Relaxed structures from a DFT study of an adlayer of acac on Al/Ni-terminated NiAl(110)

They can include metastable forms and reference structures, such as a clean host or a free molecule. Learned potentials proposed many of the starting structures, and made any amorphous part.

A slab (Al56C25H35Ni56O10), relaxed in rev-vdW-DF2 with the first 56 atoms held:
182
Lattice="14.112 0 0 -4.704 11.6418 0 0 0 27.5" pbc="T T F"
Ni 0 0 6
Ni 7.056 0 6
Al 4.704 0.832 6
Al 11.76 0.832 6
Ni 2.352 1.663 6
Ni 9.408 1.663 6
Al 0 2.495 6
Al 7.056 2.495 6
Ni 4.704 3.326 6
Ni 11.76 3.326 6
Al 2.352 4.158 6
Al 9.408 4.158 6
Ni 0 4.989 6
Ni 7.056 4.989 6
Al -2.352 5.821 6
Al 4.704 5.821 6
Ni 2.352 6.652 6
Ni 9.408 6.652 6
Al 0 7.484 6
Al 7.056 7.484 6
Ni -2.352 8.316 6
Ni 4.704 8.316 6
Al 2.352 9.147 6
Al 9.408 9.147 6
Ni 0 9.979 6
Ni 7.056 9.979 6
Al -2.352 10.81 6
Al 4.704 10.81 6
Ni 3.528 0 8.037
Ni 10.584 0 8.037
Al 1.176 0.832 8.037
Al 8.232 0.832 8.037
Ni 5.88 1.663 8.037
Ni 12.936 1.663 8.037
Al 3.528 2.495 8.037
Al 10.584 2.495 8.037
Ni 1.176 3.326 8.037
Ni 8.232 3.326 8.037
Al -1.176 4.158 8.037
Al 5.88 4.158 8.037
Ni 3.528 4.989 8.037
Ni 10.584 4.989 8.037
Al 1.176 5.821 8.037
Al 8.232 5.821 8.037
Ni -1.176 6.652 8.037
Ni 5.88 6.652 8.037
Al 3.528 7.484 8.037
Al 10.584 7.484 8.037
Ni 1.176 8.316 8.037
Ni 8.232 8.316 8.037
Al -1.176 9.147 8.037
Al 5.88 9.147 8.037
Ni -3.528 9.979 8.037
Ni 3.528 9.979 8.037
Al 1.176 10.81 8.037
Al 8.232 10.81 8.037
Ni 0.021 0.016 10.048
Al 11.766 0.835 10.008
Ni 9.395 1.65 10.042
Al -0.004 2.498 10.048
Al 7.062 2.503 10.023
Ni 4.688 3.327 10.028
Ni 11.775 3.329 10.043
Al 9.41 4.155 10.036
Ni 7.076 4.997 10.043
Al 4.702 5.816 10.023
Al 11.752 5.813 10.028
Al 0.007 7.485 10.05
Ni -2.374 8.305 10.023
Al 2.355 9.143 10.009
Al 9.415 9.155 10.031
Ni 0.022 9.986 10.03
Ni 7.044 9.98 10.037
Al -2.354 10.799 10.013
Ni 7.054 0.004 10.121
Al 4.698 0.829 10.065
Ni 2.343 1.659 10.126
Al 2.353 4.164 10.05
Ni -0.002 5.003 10.105
Ni 2.357 6.655 10.087
Ni 9.408 6.654 10.123
Al 7.053 7.482 10.059
Ni 4.697 8.299 10.114
Al 4.702 10.804 10.079
Ni 10.646 0.041 11.918
Ni 12.918 1.647 11.916
Ni 5.92 1.68 11.897
Ni 1.157 3.331 11.913
Ni 8.237 3.323 11.923
Ni 3.54 5.022 11.932
Ni 10.589 4.989 11.916
Ni -1.215 6.62 11.895
Ni 5.841 6.62 11.918
Ni 1.24 8.344 11.917
Ni 8.272 8.32 11.906
Ni 3.461 9.912 11.917
Ni -3.504 9.986 11.923
Ni -1.238 11.594 11.904
Al 10.578 2.505 12.143
Al 5.883 4.151 12.15
Al -1.165 9.115 12.098
Al 8.259 10.795 12.136
Al 8.277 0.811 12.346
Al 3.564 2.504 12.299
Al 5.918 9.161 12.281
Al 1.148 0.824 12.438
Al 1.191 5.83 12.364
Al 8.219 5.801 12.389
Al 10.619 7.487 12.427
Al 1.144 10.806 12.41
Al -1.19 4.123 12.451
Al 3.55 7.476 12.579
O 3.368 2.297 14.12
O 5.754 9.092 14.1
O 8.042 0.666 14.176
O 0.755 5.881 14.183
O 8.236 5.855 14.247
O 0.856 10.931 14.243
O 0.966 0.866 14.295
O -1.405 4.019 14.303
O 10.517 7.553 14.28
O 3.563 7.347 14.475
H 10.636 0.005 14.784
H 1.224 8.318 14.845
H -0.526 8.556 14.805
H 8.355 3.226 14.933
H 3.775 4.828 15.035
C 0.021 6.522 15.023
H -3.532 10.086 15.118
C 7.539 1.296 15.182
C 2.936 2.897 15.173
H 5.819 6.245 15.166
C 5.327 9.657 15.175
C 5.397 0.007 15.292
C 0.803 1.615 15.328
C -1.704 4.745 15.325
C 7.902 6.567 15.265
C 0.282 7.976 15.286
C 9.886 8.093 15.26
H -1.42 11.438 15.338
H 12.805 1.512 15.398
H 10.318 4.492 15.431
C 3.629 7.897 15.633
C 6.03 10.904 15.6
C 8.343 2.438 15.712
H 4.861 3.611 15.723
C 3.82 3.964 15.728
C -1.054 5.925 15.695
H 7.107 10.697 15.697
C 6.306 0.975 15.754
C 1.707 2.592 15.769
C 8.653 7.644 15.754
H 9.386 2.122 15.85
C 6.617 6.178 15.927
C 4.314 9.086 15.946
C -3.563 9.284 15.881
C -0.463 1.371 16.095
C 11.19 4.317 16.085
H -2.518 9.043 16.127
C -0.581 11.414 16.051
H 6.67 5.124 16.241
H 11.235 3.238 16.291
H 13.62 0.325 16.436
H 2.243 6.43 16.413
H 0.249 8.192 16.365
H -1.512 6.501 16.5
H -0.562 10.412 16.506
H 5.637 11.317 16.539
H 6.017 1.53 16.646
H 7.945 2.85 16.649
H 8.248 8.169 16.62
H 1.435 3.152 16.664
H 3.522 4.283 16.734
H 3.962 0.516 16.842
H 6.37 6.813 16.788
C 2.971 7.162 16.777
H 10.03 9.646 16.779
H 4.126 9.521 16.928
H -0.572 2.041 16.957
H 11.055 4.873 17.022
H 3.748 6.624 17.346
H 2.491 7.865 17.472

A slab (Al56C25H35Ni56O10), relaxed in rev-vdW-DF2 with the first 56 atoms held:
182
Lattice="14.112 0 0 -4.704 11.6418 0 0 0 27.5" pbc="T T F"
Ni 0 0 6
Ni 7.056 0 6
Al 4.704 0.832 6
Al 11.76 0.832 6
Ni 2.352 1.663 6
Ni 9.408 1.663 6
Al 0 2.495 6
Al 7.056 2.495 6
Ni 4.704 3.326 6
Ni 11.76 3.326 6
Al 2.352 4.158 6
Al 9.408 4.158 6
Ni 0 4.989 6
Ni 7.056 4.989 6
Al -2.352 5.821 6
Al 4.704 5.821 6
Ni 2.352 6.652 6
Ni 9.408 6.652 6
Al 0 7.484 6
Al 7.056 7.484 6
Ni -2.352 8.316 6
Ni 4.704 8.316 6
Al 2.352 9.147 6
Al 9.408 9.147 6
Ni 0 9.979 6
Ni 7.056 9.979 6
Al -2.352 10.81 6
Al 4.704 10.81 6
Ni 3.528 0 8.037
Ni 10.584 0 8.037
Al 1.176 0.832 8.037
Al 8.232 0.832 8.037
Ni 5.88 1.663 8.037
Ni 12.936 1.663 8.037
Al 3.528 2.495 8.037
Al 10.584 2.495 8.037
Ni 1.176 3.326 8.037
Ni 8.232 3.326 8.037
Al -1.176 4.158 8.037
Al 5.88 4.158 8.037
Ni 3.528 4.989 8.037
Ni 10.584 4.989 8.037
Al 1.176 5.821 8.037
Al 8.232 5.821 8.037
Ni -1.176 6.652 8.037
Ni 5.88 6.652 8.037
Al 3.528 7.484 8.037
Al 10.584 7.484 8.037
Ni 1.176 8.316 8.037
Ni 8.232 8.316 8.037
Al -1.176 9.147 8.037
Al 5.88 9.147 8.037
Ni -3.528 9.979 8.037
Ni 3.528 9.979 8.037
Al 1.176 10.81 8.037
Al 8.232 10.81 8.037
Al 4.708 0.826 10.009
Al 11.769 0.838 10.03
Ni 2.376 1.669 10.028
Ni 9.398 1.663 10.037
Al -0.001 2.482 10.014
Ni 11.783 3.341 10.048
Al 9.417 4.161 10.008
Ni 7.046 4.974 10.042
Al 4.712 5.828 10.022
Al 11.758 5.823 10.047
Ni 2.339 6.651 10.028
Ni 9.425 6.654 10.042
Al 7.061 7.48 10.038
Ni 4.726 8.321 10.042
Al 2.352 9.141 10.023
Al 9.403 9.138 10.026
Al -2.342 10.81 10.05
Ni 9.388 11.629 10.025
Al 7.056 2.487 10.08
Ni 4.705 3.327 10.12
Al 2.348 4.153 10.065
Ni -0.007 4.983 10.126
Al 0.002 7.488 10.051
Ni -2.352 8.327 10.105
Ni 0.007 9.98 10.087
Ni 7.059 9.979 10.124
Al 4.704 10.807 10.06
Ni 2.347 11.622 10.114
Ni 3.596 0.026 11.917
Ni 10.631 0.003 11.906
Ni 5.815 1.593 11.916
Ni 12.963 1.668 11.924
Ni 1.118 3.275 11.905
Ni 8.301 3.366 11.916
Ni 3.574 5.004 11.897
Ni 10.572 4.973 11.918
Ni 5.888 6.644 11.923
Ni -1.193 6.653 11.914
Ni 1.192 8.344 11.931
Ni 8.247 8.314 11.917
Ni -3.563 9.943 11.895
Ni 3.494 9.943 11.918
Al 1.192 0.798 12.098
Al 10.617 2.479 12.137
Al 8.231 5.83 12.143
Al 3.536 7.475 12.15
Al 8.274 0.844 12.277
Al 5.931 4.133 12.341
Al 1.215 5.827 12.296
Al 3.499 2.489 12.411
Al -1.199 4.148 12.441
Al 5.872 9.123 12.382
Al -1.156 9.154 12.361
Al 8.272 10.811 12.431
Al 10.575 7.448 12.461
Al 1.204 10.799 12.576
O 8.122 0.776 14.097
O 1.044 5.621 14.119
O 3.23 2.62 14.247
O 5.719 3.983 14.173
O -1.583 9.204 14.181
O 5.938 9.194 14.238
O -1.358 4.191 14.3
O 10.364 7.348 14.314
O 8.206 10.908 14.285
O 1.228 10.668 14.472
H 1.856 0.241 14.805
H 8.314 3.322 14.8
H -1.099 11.639 14.843
H 6.052 6.538 14.933
H 1.472 8.141 15.047
C -2.308 9.848 15.026
H 3.509 9.585 15.127
C 7.701 1.332 15.179
H 12.982 1.776 15.179
C 5.225 4.613 15.183
C 0.618 6.217 15.176
C 3.078 3.335 15.299
C -1.519 4.941 15.333
C 10.079 8.073 15.342
C 5.591 9.9 15.256
C -2.042 11.301 15.286
C 7.576 11.425 15.277
H 0.964 3.131 15.357
H 10.483 4.845 15.407
H 7.989 7.826 15.479
C 8.41 2.574 15.611
C 1.299 11.211 15.632
H 9.486 2.36 15.706
C 6.039 5.748 15.712
H 2.549 6.912 15.728
C 1.511 7.274 15.736
C -3.378 9.252 15.707
C 3.994 4.295 15.761
H 7.08 5.426 15.844
C -0.611 5.916 15.773
C 6.34 10.971 15.761
C 6.69 0.757 15.949
C 12.947 0.959 15.924
C 4.297 9.51 15.899
C 1.807 3.103 16.065
C 11.328 4.699 16.101
C 8.871 7.644 16.118
H -0.122 0.708 16.166
H 4.343 8.453 16.204
H 8.916 6.564 16.316
H 11.296 3.652 16.438
H -0.08 9.737 16.408
H -2.072 11.519 16.365
H 1.826 2.099 16.517
H -3.828 9.827 16.518
H 8.02 2.982 16.553
H 5.933 11.485 16.632
H 3.713 4.848 16.657
H 5.649 6.162 16.651
H -0.88 6.474 16.671
H 1.218 7.59 16.744
H 12.428 1.303 16.829
H 4.04 10.139 16.761
C 0.647 10.469 16.774
H 6.506 1.185 16.936
H 1.653 3.845 16.858
H 11.222 5.367 16.966
H 8.753 8.194 17.061
H 1.427 9.93 17.338
H 0.166 11.167 17.474

A slab (Al56C25H35Ni56O10), relaxed in rev-vdW-DF2 with the first 56 atoms held:
182
Lattice="14.112 0 0 -4.704 11.6418 0 0 0 27.5" pbc="T T F"
Ni 0 0 6
Ni 7.056 0 6
Al 4.704 0.832 6
Al 11.76 0.832 6
Ni 2.352 1.663 6
Ni 9.408 1.663 6
Al 0 2.495 6
Al 7.056 2.495 6
Ni 4.704 3.326 6
Ni 11.76 3.326 6
Al 2.352 4.158 6
Al 9.408 4.158 6
Ni 0 4.989 6
Ni 7.056 4.989 6
Al -2.352 5.821 6
Al 4.704 5.821 6
Ni 2.352 6.652 6
Ni 9.408 6.652 6
Al 0 7.484 6
Al 7.056 7.484 6
Ni -2.352 8.316 6
Ni 4.704 8.316 6
Al 2.352 9.147 6
Al 9.408 9.147 6
Ni 0 9.979 6
Ni 7.056 9.979 6
Al -2.352 10.81 6
Al 4.704 10.81 6
Ni 3.528 0 8.037
Ni 10.584 0 8.037
Al 1.176 0.832 8.037
Al 8.232 0.832 8.037
Ni 5.88 1.663 8.037
Ni 12.936 1.663 8.037
Al 3.528 2.495 8.037
Al 10.584 2.495 8.037
Ni 1.176 3.326 8.037
Ni 8.232 3.326 8.037
Al -1.176 4.158 8.037
Al 5.88 4.158 8.037
Ni 3.528 4.989 8.037
Ni 10.584 4.989 8.037
Al 1.176 5.821 8.037
Al 8.232 5.821 8.037
Ni -1.176 6.652 8.037
Ni 5.88 6.652 8.037
Al 3.528 7.484 8.037
Al 10.584 7.484 8.037
Ni 1.176 8.316 8.037
Ni 8.232 8.316 8.037
Al -1.176 9.147 8.037
Al 5.88 9.147 8.037
Ni -3.528 9.979 8.037
Ni 3.528 9.979 8.037
Al 1.176 10.81 8.037
Al 8.232 10.81 8.037
Al 4.715 0.826 10.036
Al 11.769 0.817 9.984
Al 7.031 2.471 10.019
Ni 4.71 3.32 10.012
Al 2.383 4.167 10.02
Al -2.34 5.824 9.981
Al 4.704 5.806 10.038
Al 7.029 7.449 10.022
Ni 4.71 8.314 10.047
Al 2.354 9.137 9.974
Al -2.311 10.828 10.014
Ni 9.389 1.648 10.117
Ni 2.361 1.669 10.064
Al 0.02 2.49 10.082
Ni 11.781 3.333 10.108
Al 9.406 4.137 10.08
Ni 0.02 4.98 10.125
Ni 7.061 4.971 10.076
Ni 2.345 6.636 10.06
Ni 9.385 6.639 10.126
Al 0.013 7.482 10.068
Ni -2.33 8.339 10.099
Al 9.419 9.133 10.107
Ni 0.005 9.966 10.05
Ni 7.063 9.954 10.125
Al 4.71 10.79 10.073
Ni -4.694 11.626 10.134
Ni 2.365 11.629 10.063
Ni 10.689 0.022 11.888
Ni 12.86 1.575 11.898
Ni 8.113 3.242 11.911
Ni 1.298 3.407 11.921
Ni 10.694 5.05 11.883
Ni -1.217 6.593 11.891
Ni 8.087 8.213 11.923
Ni 1.277 8.354 11.897
Ni 3.435 9.886 11.894
Ni -3.348 10.049 11.919
Ni 3.579 0.001 11.97
Ni 5.877 1.636 11.963
Ni 3.551 4.967 11.975
Ni 5.862 6.6 11.966
Al 3.562 7.426 12.118
Al 1.168 10.812 12.138
Al 1.275 0.801 12.184
Al 10.618 2.442 12.164
Al 3.594 2.49 12.159
Al 5.841 4.118 12.178
Al 10.632 7.45 12.158
Al 8.202 0.767 12.261
Al -1.129 4.129 12.333
Al 1.235 5.824 12.293
Al 8.187 5.753 12.317
Al 5.85 9.07 12.284
Al 8.278 10.74 12.328
Al -1.077 9.147 12.378
O 0.661 1.689 13.698
O 9.945 3.196 13.709
O 9.972 8.252 13.689
O 5.271 9.871 13.885
O 0.865 6.38 14.021
O 8.382 0.512 14.074
O 8.358 5.453 14.131
O -1.053 3.945 14.176
O -0.732 8.701 14.167
O 8.414 10.59 14.172
H 10.671 1.055 14.926
H 2.922 1.075 15.046
C 0.931 1.803 14.962
C 9.84 3.017 14.986
H 3.263 5.919 15.023
H 10.621 6.115 15.046
C 10.007 8.158 14.98
H 5.082 7.53 15.081
C 4.83 9.636 15.076
C 1.322 6.776 15.154
C 3.325 11.636 15.196
H 6.069 0.802 15.278
C 8.248 4.928 15.301
C -0.164 8.799 15.316
H -3.009 11.472 15.251
C -0.609 3.757 15.368
H -2.218 7.276 15.382
C 8.584 10.195 15.383
C 1.946 0.867 15.526
C 10.639 1.919 15.606
C 10.83 7.062 15.568
H -0.444 10.887 15.607
H 11.683 2.244 15.745
C 5.329 8.39 15.732
C 3.899 10.468 15.719
C 0.323 2.779 15.757
C 8.988 3.825 15.753
H 6.279 5.586 15.758
C 2.436 5.972 15.756
C 0.807 7.908 15.806
H 6.429 8.42 15.78
C 9.32 9.069 15.79
C 6.951 0.727 15.941
H 2.103 4.932 15.903
H 7.273 1.763 16.129
C 7.275 5.592 16.231
H -0.904 5.704 16.207
C -0.6 9.954 16.171
H 12.978 0.443 16.344
H 6.847 11.041 16.311
H 11.841 4.603 16.424
C -1.171 4.661 16.432
H 7.557 6.647 16.37
H -1.683 9.876 16.362
C 7.939 11.041 16.449
H 2.045 0.958 16.617
H 10.238 1.619 16.585
H 10.665 6.946 16.648
H 2.796 6.389 16.706
H 4.915 8.235 16.737
H 3.561 10.152 16.707
H 0.595 2.771 16.813
H 8.879 3.561 16.806
H 1.219 8.134 16.791
H 6.676 0.24 16.885
H 9.386 8.901 16.866
H -0.064 10.001 17.128
H 7.22 5.094 17.207
H -0.801 4.403 17.433
H 8.173 10.682 17.459

A slab (Al56C30H42Ni56O12), relaxed in rev-vdW-DF2 with the first 56 atoms held:
196
Lattice="14.112 0 0 -4.704 11.6418 0 0 0 27.5" pbc="T T F"
Ni 0 0 6
Ni 7.056 0 6
Al 4.704 0.832 6
Al 11.76 0.832 6
Ni 2.352 1.663 6
Ni 9.408 1.663 6
Al 0 2.495 6
Al 7.056 2.495 6
Ni 4.704 3.326 6
Ni 11.76 3.326 6
Al 2.352 4.158 6
Al 9.408 4.158 6
Ni 0 4.989 6
Ni 7.056 4.989 6
Al -2.352 5.821 6
Al 4.704 5.821 6
Ni 2.352 6.652 6
Ni 9.408 6.652 6
Al 0 7.484 6
Al 7.056 7.484 6
Ni -2.352 8.316 6
Ni 4.704 8.316 6
Al 2.352 9.147 6
Al 9.408 9.147 6
Ni 0 9.979 6
Ni 7.056 9.979 6
Al -2.352 10.81 6
Al 4.704 10.81 6
Ni 3.528 0 8.037
Ni 10.584 0 8.037
Al 1.176 0.832 8.037
Al 8.232 0.832 8.037
Ni 5.88 1.663 8.037
Ni 12.936 1.663 8.037
Al 3.528 2.495 8.037
Al 10.584 2.495 8.037
Ni 1.176 3.326 8.037
Ni 8.232 3.326 8.037
Al -1.176 4.158 8.037
Al 5.88 4.158 8.037
Ni 3.528 4.989 8.037
Ni 10.584 4.989 8.037
Al 1.176 5.821 8.037
Al 8.232 5.821 8.037
Ni -1.176 6.652 8.037
Ni 5.88 6.652 8.037
Al 3.528 7.484 8.037
Al 10.584 7.484 8.037
Ni 1.176 8.316 8.037
Ni 8.232 8.316 8.037
Al -1.176 9.147 8.037
Al 5.88 9.147 8.037
Ni -3.528 9.979 8.037
Ni 3.528 9.979 8.037
Al 1.176 10.81 8.037
Al 8.232 10.81 8.037
Al 11.77 0.811 9.979
Al 7.061 2.475 10.008
Al 2.388 4.154 10.018
Al -2.339 5.809 9.993
Al 4.72 5.8 10.004
Ni 2.349 6.645 10.042
Al 7.05 7.445 10.018
Ni 4.711 8.309 10.039
Al 2.355 9.131 9.991
Al -2.343 10.799 9.976
Al 4.74 0.815 10.07
Ni 9.406 1.637 10.105
Ni 2.385 1.661 10.115
Al 0.032 2.481 10.064
Ni 4.714 3.295 10.071
Ni 11.787 3.32 10.092
Al 9.421 4.122 10.07
Ni 0.007 4.972 10.132
Ni 7.086 4.967 10.062
Ni 9.398 6.616 10.116
Al 0.01 7.468 10.07
Ni -2.33 8.318 10.119
Al 9.413 9.11 10.069
Ni -0.001 9.958 10.101
Ni 7.079 9.96 10.13
Al 4.719 10.786 10.071
Ni 2.379 11.629 10.133
Ni 9.404 11.619 10.1
Ni 10.706 0.014 11.898
Ni 12.888 1.572 11.885
Ni 8.165 3.212 11.923
Ni 1.295 3.37 11.918
Ni 3.598 4.985 11.928
Ni 10.689 5.011 11.901
Ni -1.239 6.572 11.913
Ni 5.873 6.58 11.931
Ni 8.148 8.203 11.926
Ni 1.263 8.347 11.933
Ni 3.459 9.886 11.914
Ni -3.43 10.012 11.885
Ni -1.243 11.556 11.883
Ni 5.997 1.706 11.959
Al 10.659 2.41 12.134
Al 5.898 4.14 12.139
Al 3.572 7.421 12.11
Al 1.23 0.762 12.16
Al 1.292 5.761 12.154
Al 10.621 7.402 12.155
Al 5.901 9.017 12.155
Al 1.206 10.733 12.158
Al 3.607 2.505 12.284
Al -1.11 4.1 12.343
Al 8.199 5.724 12.303
Al 8.284 10.738 12.348
Al 8.325 0.727 12.382
Al -1.152 9.095 12.37
O 5.445 0.243 13.569
O 0.754 1.765 13.649
O 9.961 3.285 13.606
O 0.595 6.669 13.623
O 9.826 8.187 13.64
O 5.343 9.874 13.693
O 3.764 2.521 14.126
O 8.204 5.449 14.137
O -0.899 4.065 14.2
O -1.273 8.873 14.218
O 8.333 10.61 14.199
O 8.446 0.609 14.272
H 10.54 6.029 14.822
C 5.495 0.184 14.875
H 2.594 0.421 14.916
C 0.912 1.736 14.939
C 9.996 3.151 14.902
C 0.848 6.774 14.9
C 9.776 8.024 14.93
H 11.937 2.276 14.998
H 2.938 6.39 14.994
H 4.91 7.511 14.977
C 5.155 9.621 14.951
H 2.31 10.323 15.026
H 10.652 1.128 15.125
H 1.943 4.945 15.068
H 6.58 8.035 15.112
H 0.699 9.742 15.077
C 4.318 2.363 15.28
C 8.241 4.901 15.303
C 10.946 2.138 15.445
C -0.532 3.758 15.399
C 1.999 5.986 15.423
C 5.559 8.275 15.449
C -0.897 8.539 15.413
C 8.47 10.142 15.395
C 1.321 10.564 15.436
H -3.608 11.304 15.41
C 8.667 0.148 15.456
C 1.681 0.59 15.507
C 10.529 6.88 15.518
C 5.056 1.242 15.674
C 9.137 3.9 15.709
H -2.526 7.152 15.667
C 0.097 7.601 15.739
C 9.085 8.928 15.748
C 0.34 2.715 15.76
H 4.299 4.421 15.829
C 4.57 10.566 15.793
H 6.273 5.502 15.856
H 7.608 1.835 16.279
C 4.05 3.449 16.283
C 7.274 5.459 16.31
H 13.088 0.396 16.391
H -0.981 5.621 16.369
H -2.611 9.391 16.392
H 6.872 11.127 16.437
H 11.025 2.169 16.54
H 2.975 3.478 16.525
H 11.842 4.425 16.452
C -1.177 4.549 16.505
H 2.06 6.011 16.52
H 10.125 6.575 16.494
H 5.488 8.194 16.543
C -1.523 9.328 16.532
H -1.144 10.364 16.504
H 1.342 10.543 16.533
C 7.965 11.026 16.505
H 1.936 0.741 16.565
C 8.181 0.972 16.627
H 7.552 6.497 16.562
H 5.286 1.168 16.738
H 0.526 2.603 16.83
H 9.141 3.667 16.774
H 0.358 7.55 16.798
H 9.099 8.701 16.816
H 4.535 10.306 16.853
H 9.036 1.318 17.228
H 4.628 3.314 17.206
H 7.238 4.862 17.231
H 7.558 0.356 17.293
H -0.826 4.236 17.497
H -1.301 8.896 17.517
H 8.228 10.633 17.496

A slab (Al56C30H42Ni56O12), relaxed in rev-vdW-DF2 with the first 56 atoms held:
196
Lattice="14.112 0 0 -4.704 11.6418 0 0 0 27.5" pbc="T T F"
Ni 0 0 6
Ni 7.056 0 6
Al 4.704 0.832 6
Al 11.76 0.832 6
Ni 2.352 1.663 6
Ni 9.408 1.663 6
Al 0 2.495 6
Al 7.056 2.495 6
Ni 4.704 3.326 6
Ni 11.76 3.326 6
Al 2.352 4.158 6
Al 9.408 4.158 6
Ni 0 4.989 6
Ni 7.056 4.989 6
Al -2.352 5.821 6
Al 4.704 5.821 6
Ni 2.352 6.652 6
Ni 9.408 6.652 6
Al 0 7.484 6
Al 7.056 7.484 6
Ni -2.352 8.316 6
Ni 4.704 8.316 6
Al 2.352 9.147 6
Al 9.408 9.147 6
Ni 0 9.979 6
Ni 7.056 9.979 6
Al -2.352 10.81 6
Al 4.704 10.81 6
Ni 3.528 0 8.037
Ni 10.584 0 8.037
Al 1.176 0.832 8.037
Al 8.232 0.832 8.037
Ni 5.88 1.663 8.037
Ni 12.936 1.663 8.037
Al 3.528 2.495 8.037
Al 10.584 2.495 8.037
Ni 1.176 3.326 8.037
Ni 8.232 3.326 8.037
Al -1.176 4.158 8.037
Al 5.88 4.158 8.037
Ni 3.528 4.989 8.037
Ni 10.584 4.989 8.037
Al 1.176 5.821 8.037
Al 8.232 5.821 8.037
Ni -1.176 6.652 8.037
Ni 5.88 6.652 8.037
Al 3.528 7.484 8.037
Al 10.584 7.484 8.037
Ni 1.176 8.316 8.037
Ni 8.232 8.316 8.037
Al -1.176 9.147 8.037
Al 5.88 9.147 8.037
Ni -3.528 9.979 8.037
Ni 3.528 9.979 8.037
Al 1.176 10.81 8.037
Al 8.232 10.81 8.037
Al -0.01 2.482 9.997
Al 9.437 4.165 9.957
Ni 7.065 5.016 9.97
Al 4.711 5.836 10.024
Al 11.759 5.798 10.037
Al 0.021 7.475 10.034
Al 7.058 7.477 10.016
Ni -2.344 8.3 10
Al 2.381 9.147 10.049
Al 9.436 9.135 10.039
Ni 7.069 9.953 10.014
Al -2.351 10.785 10.004
Ni -4.691 11.64 10.015
Al 4.698 0.81 10.081
Al 11.712 0.789 10.093
Ni 2.32 1.632 10.122
Al 7.059 2.519 10.066
Ni 4.689 3.309 10.052
Ni 11.77 3.282 10.077
Al 2.334 4.158 10.052
Ni -0.011 4.99 10.114
Ni 9.411 6.641 10.101
Ni 2.359 6.652 10.066
Ni 4.721 8.304 10.096
Ni 0.058 9.988 10.118
Al 4.721 10.82 10.096
Ni 7.086 0.029 10.248
Ni 9.347 1.656 10.163
Ni 13.001 1.653 11.89
Ni 5.797 1.767 11.93
Ni 1.077 3.262 11.893
Ni 8.29 3.666 11.857
Ni 3.539 5.034 11.909
Ni 10.524 4.982 11.904
Ni -1.178 6.599 11.902
Ni 5.969 6.637 11.933
Ni 8.246 8.221 11.882
Ni 1.236 8.251 11.949
Ni 3.71 9.668 11.949
Ni -1.346 11.566 11.92
Ni -3.453 9.985 11.952
Al 5.881 4.248 12.061
Al -1.145 9.055 12.112
Al 8.354 10.71 12.095
Ni 6.072 11.291 12.099
Al 10.561 2.543 12.154
Al 3.479 2.559 12.158
Al 10.649 7.497 12.225
Al 1.274 10.723 12.32
Al 8.184 1.1 12.423
Al -1.218 4.123 12.422
Al 1.196 5.768 12.406
Al 6.048 8.963 12.634
Al 1.117 0.815 12.655
Al 3.637 7.34 12.674
Al 8.223 5.893 12.889
O 3.042 11.073 13.314
O 9.692 1.534 13.488
O 6.859 1.768 13.688
O 0.276 11.172 13.816
O 3.138 2.212 13.921
O 9.926 7.044 13.925
C 10.403 0.301 13.967
H 12.238 1.47 14.21
O 12.458 3.863 14.224
O 0.652 5.542 14.205
O 6.412 8.883 14.446
O 0.876 0.792 14.544
O 3.765 7.23 14.569
H 0.084 8.196 14.616
C 3.538 10.809 14.586
C 11.641 0.711 14.738
O 7.766 5.591 14.709
H 3.709 4.756 14.759
H 2.232 9.192 14.878
H -3.518 9.454 14.89
C 4.792 11.206 14.864
H 7.587 11.481 14.891
C 4.8 0.052 14.994
C 6.695 1.687 14.986
C 3.014 2.792 15.067
H 4.991 3.592 15.078
C -0.025 6.162 15.117
H -2.178 8.329 15.067
H -1.91 11.021 15.145
C 9.998 7.447 15.164
C 12.248 4.487 15.33
H 7.877 3.401 15.396
C 3.975 3.88 15.383
H 10.223 3.853 15.499
C 0.396 7.543 15.461
H 1.483 7.609 15.486
C -3.181 8.561 15.458
C 2.687 9.988 15.479
C 5.614 1.03 15.572
H 11.358 1.112 15.733
C 1.058 1.388 15.67
C 6.299 8.646 15.694
H 8.663 1.862 15.776
C 7.706 2.402 15.82
C -1.145 5.61 15.752
C 4.16 7.249 15.789
C -1.015 11.079 15.782
C 2.005 2.393 15.942
C 8.128 5.995 15.882
H 5.162 10.947 15.858
H -0.74 10.045 16.046
H 1.88 10.561 15.952
C 9.178 6.886 16.138
H 8.228 9.52 16.061
C 11.1 3.982 16.154
C 5.315 7.857 16.305
H 3.305 9.549 16.271
H 3.963 4.146 16.446
H 2.521 5.949 16.391
H -0.04 7.906 16.402
H -3.128 8.792 16.531
H 5.444 1.222 16.634
H 11.34 2.989 16.565
H -1.525 6.139 16.627
C 7.285 9.353 16.596
H 13.279 1.325 16.686
H 6.39 5.067 16.748
H -1.24 11.638 16.698
C 0.184 0.922 16.806
C 3.247 6.635 16.838
H -4.604 11.468 16.781
H 7.381 2.468 16.867
H 1.985 2.844 16.935
H 6.881 10.339 16.878
H 10.856 4.66 16.981
C 7.372 5.44 17.062
H 9.33 7.205 17.169
H 2.695 7.436 17.357
H 5.419 7.765 17.388
H 7.939 4.607 17.507
H 7.473 8.794 17.523
H 3.834 6.105 17.602
H 0.574 1.243 17.781
H 7.247 6.204 17.842
